Relaxed structures from a DFT study of the Σ5 (210) twin boundary in B20 CoSi

They can include metastable forms and reference structures, such as a clean host or a free molecule. Learned potentials proposed many of the starting structures, and made any amorphous part.

One form of the boundary (56 Co and 56 Si atoms), relaxed in r2SCAN:
112
Lattice="4.3824 0 0 0 9.7993 0 0 0 27.7472" pbc="T T T"
Co 3.942 7.995 0.03
Si 0.426 3.077 0.101
Si 2.62 4.671 0.218
Co 1.749 9.542 0.284
Co 2.668 2.277 0.45
Si 1.796 7.24 0.461
Co 0.477 1.538 1.832
Si 3.99 6.385 1.81
Co 3.943 4.077 2.001
Si 0.421 8.958 2.063
Si 2.627 0.74 2.177
Co 1.751 5.627 2.247
Si 1.798 3.323 2.414
Co 2.662 8.161 2.4
Si 4.002 2.46 3.755
Co 0.454 7.437 3.791
Co 3.938 0.166 3.976
Si 0.429 5.038 4.022
Si 2.621 6.644 4.133
Co 1.744 1.695 4.183
Co 2.674 4.235 4.37
Si 1.786 9.203 4.39
Co 0.522 3.502 5.803
Si 3.93 8.335 5.812
Co 3.953 6.033 5.906
Si 2.679 2.649 5.977
Si 0.476 1.132 6.06
Co 1.715 7.587 6.068
Co 2.699 0.318 6.324
Si 1.795 5.339 6.286
Co 3.821 2.376 7.852
Si 3.921 4.77 7.946
Si 0.407 7.301 7.916
Co 0.467 9.636 7.939
Si 1.658 3.27 8.123
Co 2.675 8.093 8.312
Si 2.598 0.554 8.54
Co 1.757 5.533 8.523
Si 0.401 1.461 9.758
Co 3.919 6.285 9.829
Co 0.424 3.765 9.991
Si 3.961 8.686 10.052
Co 2.622 2.206 10.211
Si 1.787 7.102 10.199
Si 2.596 4.502 10.424
Co 1.696 9.484 10.421
Co 3.901 0.418 11.78
Si 0.404 5.378 11.761
Si 3.954 2.799 11.999
Co 0.439 7.685 11.958
Si 1.761 1.218 12.13
Co 2.642 6.13 12.208
Co 1.72 3.596 12.351
Si 2.589 8.438 12.392
Co 3.909 4.331 13.744
Si 0.394 9.301 13.724
Co 0.441 1.804 13.903
Si 3.957 6.723 13.975
Si 1.762 5.128 14.091
Co 2.634 0.257 14.158
Si 2.586 2.559 14.335
Co 1.715 7.522 14.323
Si 0.392 3.415 15.684
Co 3.905 8.261 15.706
Si 3.961 0.842 15.937
Co 0.439 5.722 15.875
Co 2.631 4.172 16.121
Si 1.756 9.059 16.051
Co 1.72 1.639 16.273
Si 2.584 6.476 16.287
Si 0.38 7.34 17.628
Co 3.928 2.363 17.664
Co 0.444 9.634 17.849
Si 3.954 4.762 17.896
Si 1.761 3.155 18.006
Co 2.638 8.104 18.057
Co 1.709 5.565 18.243
Si 2.596 0.596 18.263
Si 0.452 1.464 19.686
Co 3.861 6.297 19.677
Co 0.43 3.766 19.78
Co 2.668 2.212 19.942
Si 1.703 7.151 19.85
Si 3.906 8.668 19.933
Si 2.587 4.461 20.16
Co 1.684 9.482 20.197
Co 0.561 7.423 21.726
Co 3.915 0.163 21.813
Si 3.976 2.498 21.79
Si 0.461 5.029 21.82
Si 2.725 6.53 21.997
Co 1.707 1.706 22.185
Co 2.625 4.266 22.397
Si 1.784 9.245 22.414
Si 3.982 8.338 23.632
Co 0.463 3.515 23.702
Si 0.421 1.113 23.926
Co 3.959 6.034 23.864
Si 2.596 2.697 24.073
Co 1.76 7.594 24.084
Co 2.686 0.316 24.294
Si 1.786 5.298 24.298
Si 3.979 4.422 25.635
Co 0.481 9.382 25.653
Co 3.943 2.114 25.832
Si 0.429 7 25.872
Si 2.622 8.581 26.003
Co 1.741 3.669 26.081
Co 2.663 6.204 26.225
Si 1.794 1.361 26.265
Si 3.989 0.498 27.598
Co 0.473 5.468 27.618

One form of the boundary (48 Co and 48 Si atoms), relaxed in r2SCAN:
96
Lattice="4.3824 0 0 0 9.7993 0 0 0 23.862" pbc="T T T"
Co 4.236 2.443 0.732
Si 3.375 7.281 0.727
Co 3.313 4.987 0.907
Si 4.195 0.034 0.965
Si 1.996 1.643 1.067
Co 1.13 6.532 1.171
Si 1.17 4.229 1.324
Co 2.05 9.042 1.317
Si 3.369 3.36 2.676
Co 4.223 8.301 2.742
Co 3.333 1.069 2.808
Si 4.167 5.944 2.949
Co 1.114 2.61 3.05
Si 2.037 7.551 3.081
Si 1.154 0.313 3.241
Co 2.045 5.158 3.272
Co 4.264 4.358 4.653
Si 3.368 9.275 4.784
Si 2.08 3.581 4.944
Co 2.081 1.283 5.021
Si 4.206 2.068 4.993
Co 1.136 8.577 5.041
Si 1.151 6.243 5.103
Co 3.321 7.009 5.06
Si 0.99 0.476 6.76
Co 1.066 2.873 6.852
Co 0.145 5.44 6.929
Si 0.174 7.794 7.007
Co 3.322 1.302 7.238
Si 2.425 6.245 7.171
Si 3.233 3.606 7.284
Co 2.396 8.569 7.371
Si 1.039 4.473 8.73
Co 0.133 9.303 8.746
Co 1.056 6.792 8.944
Si 0.206 1.922 8.963
Si 2.378 0.312 9.08
Co 3.264 5.232 9.178
Co 2.333 2.709 9.303
Si 3.202 7.541 9.357
Co 0.146 3.431 10.707
Si 1.014 8.407 10.693
Co 1.058 0.915 10.864
Si 0.199 5.82 10.944
Si 2.385 4.222 11.054
Co 3.25 9.168 11.122
Si 3.2 1.667 11.302
Co 2.339 6.616 11.28
Si 1.008 2.518 12.658
Co 0.146 7.357 12.663
Co 1.07 4.813 12.838
Si 0.187 9.765 12.896
Si 2.387 8.157 12.998
Co 3.252 3.267 13.102
Co 2.332 0.757 13.248
Si 3.212 5.57 13.255
Si 1.014 6.439 14.607
Co 0.16 1.498 14.673
Co 1.049 8.731 14.739
Si 0.215 3.855 14.88
Si 2.345 2.248 15.012
Co 3.268 7.189 14.981
Co 2.337 4.641 15.203
Si 3.228 9.486 15.172
Co 0.119 5.441 16.584
Si 1.015 0.524 16.715
Si 2.302 6.218 16.875
Si 0.176 7.731 16.924
Co 3.247 1.223 16.972
Co 1.061 2.791 16.991
Si 3.231 3.556 17.034
Co 2.301 8.516 16.952
Si 3.393 9.324 18.691
Co 3.316 6.926 18.783
Si 4.209 2.005 18.938
Co 4.238 4.359 18.86
Si 1.957 3.555 19.102
Si 1.15 6.194 19.215
Co 1.061 8.497 19.169
Co 1.986 1.23 19.302
Co 4.249 0.496 20.677
Si 3.343 5.327 20.661
Co 3.327 3.007 20.875
Si 4.177 7.877 20.894
Si 2.005 9.488 21.011
Co 1.118 4.567 21.109
Co 2.049 7.09 21.234
Si 1.18 2.258 21.288
Si 3.368 1.392 22.624
Co 4.236 6.369 22.638
Co 3.324 8.884 22.795
Si 4.183 3.979 22.875
Si 1.997 5.577 22.985
Co 1.132 0.631 23.053
Co 2.043 3.184 23.211
Si 1.182 8.133 23.233

One form of the boundary (94 Co and 94 Si atoms), relaxed in r2SCAN:
188
Lattice="8.7648 0 0 0 9.7993 0 0 0 23.6421" pbc="T T T"
Si 3.972 0.526 0.414
Si 8.353 0.543 0.401
Co 0.472 5.489 0.436
Co 4.838 5.49 0.469
Co 3.925 8.023 0.61
Co 8.293 8.038 0.573
Si 0.426 3.101 0.655
Si 4.803 3.123 0.668
Si 2.621 4.711 0.79
Si 6.99 4.693 0.78
Co 1.744 9.585 0.845
Co 6.116 9.587 0.847
Co 2.677 2.31 1.021
Co 7.027 2.312 1.013
Si 1.782 7.275 1.023
Si 6.145 7.28 1.045
Si 8.339 6.415 2.329
Co 0.501 1.577 2.373
Co 4.841 1.577 2.397
Co 8.327 4.109 2.546
Si 4.04 6.406 2.548
Co 3.927 4.133 2.572
Si 0.371 9.013 2.561
Si 6.963 0.81 2.743
Si 4.747 9.029 2.668
Si 2.668 0.74 2.833
Co 1.747 5.676 2.795
Co 6.209 5.667 2.761
Co 2.662 8.183 2.946
Si 1.779 3.36 2.986
Co 6.981 8.195 2.979
Si 6.126 3.401 3.059
Si 3.941 2.426 4.241
Si 8.355 2.449 4.217
Co 0.385 7.468 4.207
Co 8.252 0.176 4.463
Si 0.52 5.225 4.637
Co 4.79 5.652 4.694
Co 1.757 1.689 4.845
Co 6.107 1.75 4.828
Si 6.96 6.626 4.813
Si 2.717 6.68 4.802
Si 1.863 9.173 4.827
Si 6.107 9.188 4.809
Co 2.641 4.268 4.878
Co 7.207 4.277 4.9
Si 4.747 7.306 6.266
Co 8.267 2.311 6.419
Co 3.863 2.374 6.42
Si 0.402 7.35 6.433
Si 6.087 3.164 6.64
Si 3.964 4.738 6.622
Co 0.49 9.619 6.644
Co 4.855 9.577 6.601
Si 1.718 3.136 6.677
Si 8.289 4.652 6.779
Co 2.658 8.048 6.765
Co 7.003 8.053 6.75
Si 2.657 0.557 6.915
Si 6.988 0.557 6.885
Co 1.673 5.525 6.916
Co 6.124 5.544 6.92
Si 0.413 1.416 8.336
Si 4.796 1.429 8.306
Co 3.903 6.253 8.33
Co 8.298 6.272 8.355
Co 0.462 3.708 8.547
Co 4.829 3.731 8.51
Si 3.981 8.65 8.552
Si 8.342 8.664 8.558
Co 7.019 2.194 8.743
Si 1.78 7.058 8.683
Si 6.145 7.073 8.658
Co 2.648 2.186 8.756
Si 2.598 4.477 8.934
Co 1.759 9.447 8.901
Co 6.13 9.46 8.902
Si 6.95 4.491 8.953
Co 3.926 0.376 10.297
Co 8.297 0.375 10.295
Si 0.405 5.346 10.293
Si 4.78 5.342 10.283
Si 3.963 2.769 10.542
Si 8.34 2.764 10.529
Co 0.454 7.65 10.456
Co 4.838 7.643 10.454
Si 1.788 1.172 10.637
Si 6.155 1.181 10.642
Co 2.641 6.097 10.708
Co 7.015 6.1 10.71
Co 1.732 3.567 10.879
Co 6.103 3.56 10.879
Si 2.604 8.4 10.889
Si 6.97 8.403 10.894
Si 0.412 9.257 12.222
Si 4.792 9.274 12.235
Co 3.926 4.309 12.29
Co 8.293 4.31 12.257
Co 0.472 1.762 12.394
Co 4.84 1.777 12.431
Si 3.962 6.676 12.489
Si 8.338 6.699 12.476
Si 1.775 5.106 12.601
Si 6.144 5.088 12.611
Co 2.648 0.212 12.668
Co 7.02 0.215 12.666
Si 6.982 2.524 12.844
Co 1.738 7.488 12.834
Co 6.087 7.489 12.843
Si 2.62 2.52 12.866
Si 0.426 3.384 14.15
Co 3.924 8.222 14.218
Co 8.263 8.222 14.194
Si 8.394 0.786 14.382
Si 4.725 3.393 14.369
Co 0.438 5.691 14.367
Co 4.838 5.666 14.393
Si 4.017 0.77 14.489
Co 2.556 4.133 14.582
Co 7.017 4.123 14.616
Si 1.801 8.989 14.564
Si 6.096 9.059 14.654
Co 1.783 1.604 14.8
Co 6.103 1.616 14.767
Si 6.986 6.439 14.807
Si 2.639 6.398 14.88
Co 8.38 2.331 16.028
Si 0.41 7.35 16.038
Si 4.824 7.373 16.062
Co 0.513 9.623 16.284
Co 3.974 4.147 16.515
Si 8.244 4.574 16.458
Si 2.658 0.612 16.63
Si 6.902 0.627 16.648
Si 6.048 3.119 16.623
Si 1.805 3.173 16.634
Co 2.658 8.049 16.649
Co 1.558 5.522 16.721
Co 6.124 5.532 16.699
Co 7.008 8.111 16.666
Si 4.018 2.493 18.087
Co 4.902 7.425 18.241
Co 0.498 7.489 18.24
Si 8.362 2.45 18.254
Co 3.91 0.222 18.422
Si 4.8 5.061 18.443
Co 8.274 0.18 18.465
Si 2.678 6.635 18.461
Si 7.047 6.663 18.498
Co 1.762 1.747 18.571
Co 6.107 1.751 18.586
Si 0.476 5.147 18.6
Co 2.641 4.255 18.741
Co 7.091 4.275 18.737
Si 1.777 9.242 18.706
Si 6.108 9.242 18.736
Si 3.969 8.371 20.127
Co 0.467 3.527 20.176
Co 4.862 3.546 20.151
Si 8.352 8.383 20.157
Co 3.936 6.068 20.331
Si 0.423 1.136 20.379
Si 4.784 1.149 20.373
Co 8.302 6.091 20.368
Si 2.62 2.727 20.479
Si 6.985 2.742 20.504
Co 1.746 7.605 20.564
Co 6.116 7.613 20.577
Co 2.635 0.339 20.723
Co 7.005 0.353 20.722
Si 1.815 5.308 20.774
Si 6.167 5.322 20.755
Si 3.985 4.457 22.104
Si 8.36 4.454 22.114
Co 0.468 9.425 22.116
Co 4.839 9.423 22.118
Co 8.311 2.15 22.277
Co 3.927 2.156 22.275
Si 0.425 7.035 22.351
Si 4.801 7.03 22.363
Co 1.75 3.7 22.531
Co 6.123 3.702 22.529
Si 2.61 8.619 22.463
Si 6.976 8.627 22.458
Si 1.794 1.396 22.715
Si 6.161 1.399 22.711
Co 2.662 6.239 22.7
Co 7.033 6.232 22.7

One form of the boundary (48 Co and 48 Si atoms), relaxed in r2SCAN:
96
Lattice="4.3824 0 0 0 9.7993 0 0 0 23.7898" pbc="T T T"
Co 1.104 2.57 0.692
Si 0.233 7.4 0.651
Si 1.054 0.18 0.889
Co 0.187 5.092 0.861
Si 3.241 1.781 1.023
Co 2.383 6.653 1.099
Co 3.289 9.19 1.229
Si 2.419 4.348 1.29
Co 1.086 8.43 2.6
Si 0.229 3.481 2.668
Co 0.194 1.206 2.762
Si 1.029 6.052 2.88
Si 3.28 7.689 2.975
Co 2.341 2.762 3.082
Si 2.399 0.428 3.18
Co 3.303 5.267 3.218
Si 0.236 9.309 4.56
Si 2.362 6.403 4.928
Co 0.164 7.059 4.906
Co 2.38 8.626 4.928
Co 3.354 1.314 4.978
Si 1.156 2.072 5.011
Si 3.312 3.66 4.955
Co 1.113 4.486 5.07
Co 3.227 5.259 6.665
Si 4.18 0.48 6.825
Co 4.234 2.797 6.876
Si 3.279 7.683 6.889
Si 1.048 6.067 6.988
Co 2.015 1.239 7.152
Co 1.07 8.412 7.233
Si 1.963 3.504 7.276
Si 4.147 4.365 8.651
Co 3.294 9.173 8.656
Co 4.183 6.657 8.815
Si 3.324 1.794 8.905
Si 1.153 0.163 9.002
Co 1.995 5.107 9.063
Co 1.086 2.578 9.23
Si 1.944 7.401 9.226
Co 3.28 3.321 10.623
Si 4.152 8.263 10.595
Co 4.198 0.774 10.772
Si 3.321 5.704 10.847
Si 1.136 4.112 10.969
Co 2.005 9.02 11.013
Si 1.959 1.536 11.206
Co 1.088 6.491 11.197
Si 4.15 2.399 12.546
Co 3.278 7.23 12.587
Co 4.195 4.708 12.756
Si 3.328 9.619 12.784
Si 1.142 8.019 12.918
Co 1.999 3.147 12.994
Co 1.093 0.609 13.124
Si 1.964 5.451 13.185
Co 3.296 1.369 14.495
Si 4.153 6.318 14.563
Co 4.189 8.593 14.657
Si 3.353 3.748 14.775
Si 1.102 2.11 14.87
Co 2.041 7.037 14.976
Co 1.079 4.532 15.112
Si 1.983 9.372 15.074
Si 4.146 0.49 16.455
Co 2.002 1.173 16.823
Co 4.218 2.74 16.801
Si 2.02 3.396 16.823
Si 1.07 6.139 16.85
Si 3.226 7.727 16.906
Co 1.028 8.485 16.873
Co 3.27 5.313 16.965
Co 1.156 4.54 18.56
Si 0.202 9.319 18.72
Si 1.104 2.116 18.784
Co 0.148 7.003 18.771
Si 3.334 3.733 18.883
Co 2.367 8.56 19.047
Co 3.313 1.387 19.128
Si 2.42 6.295 19.171
Si 0.235 5.434 20.546
Co 1.088 0.626 20.551
Co 0.199 3.142 20.71
Si 1.059 8.005 20.8
Si 3.23 9.636 20.897
Co 2.388 4.692 20.958
Si 2.438 2.399 21.121
Co 3.297 7.222 21.125
Si 0.231 1.537 22.49
Co 1.102 6.478 22.518
Si 1.062 4.095 22.742
Co 0.184 9.025 22.667
Co 2.377 0.779 22.907
Si 3.247 5.688 22.864
Co 3.295 3.309 23.092
Si 2.424 8.264 23.101

The boundary's supercell (112 Co and 112 Si atoms), relaxed in r2SCAN:
224
Lattice="8.7648 0 0 4.3824 9.7993 0 0 0 27.7472" pbc="T T T"
Co 3.942 7.995 0.029
Co 8.324 7.995 0.029
Si 4.808 3.077 0.101
Si 9.19 3.077 0.101
Si 2.62 4.671 0.217
Si 7.003 4.671 0.217
Co 6.131 9.543 0.284
Co 10.514 9.543 0.284
Co 2.668 2.277 0.449
Co 7.05 2.277 0.449
Si 6.179 7.24 0.461
Si 10.561 7.24 0.461
Co 4.859 1.538 1.832
Co 9.242 1.538 1.832
Si 3.99 6.385 1.81
Si 8.373 6.385 1.81
Co 3.944 4.077 2.001
Co 8.326 4.078 2.001
Si 4.804 8.958 2.063
Si 9.186 8.958 2.063
Si 2.627 0.74 2.176
Si 7.009 0.74 2.176
Co 6.134 5.627 2.247
Co 10.516 5.627 2.247
Si 1.798 3.324 2.413
Si 6.181 3.324 2.413
Co 7.045 8.161 2.399
Co 11.427 8.161 2.399
Si 4.002 2.46 3.754
Si 8.385 2.46 3.754
Co 4.837 7.437 3.79
Co 9.219 7.437 3.79
Co 3.938 0.166 3.975
Co 8.321 0.166 3.975
Si 4.811 5.038 4.022
Si 9.193 5.038 4.022
Si 7.004 6.645 4.132
Si 11.386 6.645 4.132
Co 1.744 1.695 4.182
Co 6.127 1.695 4.182
Co 2.674 4.235 4.369
Co 7.056 4.235 4.369
Si 6.169 9.204 4.389
Si 10.551 9.204 4.389
Co 4.904 3.502 5.803
Co 9.287 3.502 5.803
Si 3.93 8.335 5.812
Si 8.313 8.335 5.812
Co 3.953 6.033 5.906
Co 8.335 6.034 5.906
Si 2.679 2.649 5.976
Si 7.061 2.649 5.976
Si 4.859 1.132 6.059
Si 9.241 1.132 6.059
Co 6.097 7.588 6.068
Co 10.48 7.588 6.067
Co 2.699 0.318 6.323
Co 7.081 0.318 6.323
Si 6.177 5.339 6.285
Si 10.56 5.339 6.286
Co 3.821 2.376 7.852
Co 8.204 2.376 7.852
Si 3.922 4.769 7.945
Si 8.304 4.77 7.945
Si 4.789 7.301 7.915
Si 9.171 7.301 7.915
Co 4.849 9.636 7.939
Co 9.232 9.636 7.938
Si 1.658 3.27 8.123
Si 6.04 3.27 8.123
Co 7.057 8.093 8.311
Co 11.44 8.093 8.311
Si 2.598 0.554 8.539
Si 6.98 0.554 8.539
Co 6.14 5.534 8.522
Co 10.523 5.534 8.523
Si 4.783 1.461 9.758
Si 9.165 1.461 9.758
Co 3.919 6.284 9.828
Co 8.302 6.284 9.828
Co 4.806 3.765 9.99
Co 9.189 3.765 9.99
Si 3.961 8.686 10.052
Si 8.344 8.686 10.052
Co 2.622 2.206 10.21
Co 7.004 2.206 10.21
Si 6.169 7.102 10.199
Si 10.552 7.102 10.199
Si 2.596 4.502 10.424
Si 6.979 4.502 10.424
Co 6.079 9.484 10.42
Co 10.461 9.483 10.42
Co 3.901 0.418 11.779
Co 8.283 0.418 11.779
Si 4.786 5.377 11.761
Si 9.169 5.377 11.761
Si 3.954 2.799 11.998
Si 8.336 2.799 11.998
Co 4.822 7.685 11.957
Co 9.204 7.685 11.957
Si 1.761 1.218 12.129
Si 6.143 1.218 12.129
Co 7.024 6.13 12.207
Co 11.406 6.13 12.207
Co 1.719 3.596 12.351
Co 6.102 3.596 12.351
Si 6.971 8.438 12.391
Si 11.353 8.438 12.391
Co 3.909 4.331 13.744
Co 8.291 4.331 13.744
Si 4.776 9.301 13.723
Si 9.159 9.301 13.723
Co 4.823 1.804 13.903
Co 9.205 1.804 13.903
Si 3.957 6.722 13.975
Si 8.339 6.722 13.975
Si 6.145 5.128 14.091
Si 10.527 5.128 14.091
Co 2.634 0.257 14.157
Co 7.016 0.257 14.157
Si 2.586 2.559 14.334
Si 6.968 2.559 14.334
Co 6.097 7.522 14.323
Co 10.48 7.522 14.323
Si 4.774 3.414 15.683
Si 9.157 3.414 15.683
Co 3.905 8.261 15.705
Co 8.288 8.261 15.705
Si 3.961 0.841 15.936
Si 8.343 0.841 15.936
Co 4.821 5.722 15.874
Co 9.204 5.722 15.874
Co 2.631 4.172 16.12
Co 7.013 4.172 16.12
Si 6.138 9.059 16.05
Si 10.52 9.059 16.05
Co 1.72 1.639 16.272
Co 6.102 1.639 16.272
Si 6.966 6.476 16.287
Si 11.349 6.476 16.287
Si 4.762 7.339 17.628
Si 9.145 7.34 17.628
Co 3.928 2.362 17.664
Co 8.311 2.362 17.664
Co 4.827 9.633 17.848
Co 9.209 9.633 17.848
Si 3.954 4.761 17.895
Si 8.336 4.761 17.895
Si 1.761 3.155 18.006
Si 6.144 3.155 18.006
Co 7.02 8.104 18.056
Co 11.403 8.104 18.056
Co 6.091 5.564 18.243
Co 10.473 5.564 18.243
Si 2.596 0.596 18.263
Si 6.978 0.596 18.263
Si 4.834 1.464 19.685
Si 9.217 1.464 19.685
Co 3.861 6.297 19.677
Co 8.243 6.297 19.677
Co 4.812 3.766 19.78
Co 9.194 3.766 19.78
Si 6.086 7.151 19.85
Si 10.468 7.151 19.85
Co 2.668 2.211 19.941
Co 7.05 2.211 19.941
Si 3.906 8.668 19.933
Si 8.288 8.668 19.933
Si 2.588 4.461 20.159
Si 6.97 4.46 20.159
Co 6.066 9.482 20.197
Co 10.448 9.482 20.197
Co 4.944 7.423 21.725
Co 9.326 7.424 21.725
Co 3.916 0.163 21.812
Co 8.298 0.163 21.812
Si 3.976 2.499 21.789
Si 8.358 2.498 21.789
Si 4.843 5.029 21.819
Si 9.225 5.03 21.819
Si 7.107 6.53 21.996
Si 11.489 6.53 21.996
Co 1.707 1.706 22.185
Co 6.09 1.706 22.185
Co 2.624 4.266 22.396
Co 7.007 4.266 22.396
Si 6.167 9.245 22.413
Si 10.549 9.245 22.413
Si 3.982 8.338 23.632
Si 8.364 8.338 23.632
Co 4.846 3.515 23.702
Co 9.228 3.515 23.702
Si 4.804 1.113 23.925
Si 9.186 1.113 23.925
Co 3.958 6.034 23.864
Co 8.341 6.034 23.864
Si 2.596 2.697 24.072
Si 6.978 2.697 24.072
Co 6.143 7.594 24.084
Co 10.525 7.594 24.084
Co 2.686 0.316 24.293
Co 7.068 0.316 24.294
Si 6.169 5.298 24.298
Si 10.551 5.298 24.298
Si 3.979 4.422 25.634
Si 8.361 4.422 25.634
Co 4.864 9.382 25.653
Co 9.246 9.382 25.653
Co 3.943 2.114 25.831
Co 8.325 2.114 25.831
Si 4.811 7 25.872
Si 9.193 7 25.872
Si 7.004 8.581 26.003
Si 11.386 8.581 26.003
Co 1.741 3.67 26.081
Co 6.123 3.67 26.081
Co 7.045 6.204 26.225
Co 11.428 6.204 26.225
Si 1.794 1.362 26.265
Si 6.176 1.362 26.265
Si 3.989 0.498 27.597
Si 8.371 0.498 27.597
Co 4.856 5.468 27.617
Co 9.238 5.468 27.617

The cleaved cell (56 Co and 56 Si atoms, net moment 10.4 μB), relaxed in r2SCAN:
112
Lattice="4.3824 0 0 0 9.7993 0 0 0 40.7472" pbc="T T F"
Si 0.438 7.309 7.223
Co 3.892 2.421 7.345
Si 3.893 4.761 7.431
Si 1.732 3.169 7.467
Co 0.461 9.592 7.505
Si 2.607 0.548 7.667
Co 2.668 8.035 7.729
Co 1.683 5.53 7.875
Si 0.43 1.431 9.145
Co 3.894 6.234 9.244
Co 0.459 3.738 9.389
Si 3.976 8.662 9.44
Si 1.755 7.068 9.572
Co 2.67 2.204 9.671
Si 2.579 4.489 9.794
Co 1.75 9.481 9.779
Co 3.912 0.376 11.169
Si 0.405 5.369 11.182
Si 3.972 2.773 11.428
Co 0.45 7.675 11.357
Si 1.772 1.181 11.532
Co 2.639 6.114 11.602
Co 1.72 3.578 11.745
Si 2.593 8.412 11.784
Si 0.405 9.274 13.13
Co 3.918 4.308 13.151
Co 0.453 1.774 13.309
Si 3.963 6.701 13.378
Si 1.775 5.107 13.498
Co 2.643 0.229 13.558
Si 2.597 2.531 13.745
Co 1.725 7.494 13.724
Si 0.404 3.39 15.093
Co 3.915 8.235 15.106
Si 3.969 0.815 15.34
Co 0.448 5.697 15.278
Co 2.643 4.148 15.527
Si 1.765 9.032 15.453
Co 1.73 1.613 15.677
Si 2.593 6.45 15.694
Si 0.389 7.313 17.032
Co 3.939 2.338 17.068
Co 0.452 9.607 17.248
Si 3.963 4.736 17.307
Si 1.771 3.133 17.413
Co 2.647 8.077 17.457
Si 2.603 0.569 17.661
Co 1.719 5.538 17.651
Si 0.451 1.439 19.083
Co 3.866 6.277 19.086
Co 0.441 3.739 19.198
Co 2.673 2.18 19.336
Si 1.706 7.133 19.253
Si 3.907 8.654 19.337
Si 2.598 4.437 19.578
Co 1.687 9.461 19.596
Co 0.557 7.433 21.128
Co 3.923 0.194 21.204
Si 3.971 2.539 21.185
Si 0.456 5.042 21.222
Si 2.722 6.541 21.403
Co 1.713 1.757 21.574
Co 2.613 4.282 21.822
Si 1.778 9.262 21.807
Si 3.981 8.36 23.032
Co 0.456 3.541 23.114
Si 0.413 1.147 23.323
Co 3.953 6.056 23.271
Si 2.588 2.728 23.494
Co 1.761 7.622 23.486
Co 2.68 0.352 23.673
Si 1.778 5.327 23.712
Si 3.971 4.453 25.047
Co 0.472 9.414 25.048
Co 3.937 2.142 25.241
Si 0.423 7.032 25.275
Si 2.617 8.612 25.401
Co 1.733 3.696 25.496
Co 2.657 6.237 25.631
Si 1.786 1.39 25.669
Si 3.982 0.528 27.001
Co 0.466 5.5 27.018
Co 3.936 8.027 27.182
Si 0.415 3.107 27.261
Si 2.614 4.706 27.371
Co 1.743 9.571 27.433
Co 2.659 2.304 27.607
Si 1.791 7.273 27.611
Co 0.475 1.573 29.007
Si 3.985 6.412 28.96
Co 3.937 4.114 29.149
Si 0.423 8.978 29.212
Si 2.605 0.769 29.32
Co 1.745 5.676 29.39
Si 1.789 3.368 29.568
Co 2.666 8.173 29.576
Si 3.998 2.487 30.956
Co 0.446 7.48 30.967
Co 3.907 0.201 31.076
Si 0.44 5.066 31.176
Si 2.602 6.66 31.306
Co 1.736 1.736 31.361
Co 2.683 4.232 31.505
Si 1.765 9.228 31.603
Co 0.512 3.528 32.875
Co 3.91 6.034 33.018
Si 3.971 8.346 33.08
Co 1.734 7.59 33.242
Si 0.463 1.168 33.283
Si 2.684 2.759 33.318
Co 2.686 0.419 33.404
Si 1.757 5.308 33.524

One form of the boundary (56 Co and 56 Si atoms, net moment 3.6 μB), relaxed in r2SCAN:
112
Lattice="4.3824 0 0 0 9.7993 0 0 0 27.7716" pbc="T T T"
Co 3.932 8.022 0.03
Si 0.417 3.103 0.109
Si 2.613 4.7 0.226
Co 1.74 9.569 0.279
Co 2.659 2.305 0.451
Si 1.788 7.268 0.466
Co 0.468 1.564 1.833
Si 3.982 6.411 1.816
Co 3.936 4.104 2.007
Si 0.414 8.984 2.063
Si 2.617 0.767 2.177
Co 1.742 5.654 2.252
Si 1.79 3.35 2.42
Co 2.654 8.187 2.401
Si 3.994 2.487 3.758
Co 0.446 7.462 3.794
Co 3.932 0.193 3.972
Si 0.422 5.063 4.032
Si 2.613 6.667 4.138
Co 1.735 1.723 4.183
Co 2.664 4.262 4.377
Si 1.782 9.232 4.385
Co 0.517 3.526 5.814
Si 3.934 8.364 5.806
Co 3.944 6.063 5.921
Si 2.68 2.668 5.977
Si 0.475 1.148 6.061
Co 1.715 7.622 6.063
Co 2.697 0.342 6.321
Si 1.786 5.367 6.313
Co 3.821 2.372 7.862
Si 3.917 4.769 7.938
Si 0.412 7.261 7.905
Co 0.458 9.605 7.928
Si 1.66 3.261 8.12
Co 2.675 8.034 8.315
Si 2.606 0.532 8.535
Co 1.757 5.519 8.57
Si 0.406 1.435 9.758
Co 3.925 6.248 9.84
Co 0.425 3.748 9.981
Si 3.973 8.659 10.056
Co 2.637 2.187 10.221
Si 1.795 7.077 10.232
Co 1.708 9.455 10.407
Si 2.6 4.478 10.454
Co 3.916 0.388 11.784
Si 0.412 5.353 11.788
Si 3.959 2.766 12.019
Co 0.446 7.66 11.973
Si 1.77 1.187 12.137
Co 2.651 6.105 12.23
Co 1.722 3.565 12.365
Si 2.598 8.413 12.404
Si 0.403 9.275 13.737
Co 3.916 4.304 13.76
Co 0.45 1.777 13.916
Si 3.966 6.697 13.995
Si 1.77 5.1 14.111
Co 2.642 0.23 14.165
Co 1.724 7.494 14.337
Si 2.594 2.532 14.352
Si 0.401 3.388 15.702
Co 3.914 8.236 15.718
Si 3.968 0.815 15.949
Co 0.447 5.695 15.893
Co 2.64 4.146 16.138
Si 1.765 9.032 16.063
Co 1.729 1.613 16.286
Si 2.592 6.449 16.306
Si 0.389 7.312 17.644
Co 3.936 2.337 17.68
Si 3.961 4.736 17.918
Co 0.45 9.606 17.857
Si 1.769 3.132 18.023
Co 2.647 8.076 18.069
Si 2.601 0.567 18.271
Co 1.719 5.537 18.263
Si 0.448 1.435 19.692
Co 3.865 6.274 19.699
Co 0.439 3.736 19.807
Co 2.668 2.177 19.948
Si 1.703 7.131 19.863
Si 3.908 8.651 19.947
Si 2.597 4.433 20.199
Co 1.686 9.457 20.207
Co 0.561 7.427 21.748
Co 3.925 0.195 21.814
Si 3.971 2.539 21.791
Si 0.466 5.03 21.823
Si 2.723 6.538 22.006
Co 1.708 1.766 22.201
Si 1.776 9.267 22.421
Co 2.625 4.281 22.456
Si 3.976 8.365 23.644
Co 0.457 3.551 23.726
Si 0.409 1.14 23.942
Co 3.957 6.051 23.867
Si 2.588 2.722 24.117
Co 1.745 7.612 24.107
Co 2.674 0.344 24.292
Si 1.782 5.321 24.34
Si 3.971 4.446 25.674
Co 0.467 9.411 25.67
Co 3.936 2.139 25.858
Si 0.424 7.033 25.905
Si 2.612 8.612 26.022
Co 1.732 3.694 26.115
Si 1.785 1.386 26.29
Co 2.661 6.234 26.251
Si 3.979 0.525 27.622
Co 0.466 5.496 27.646
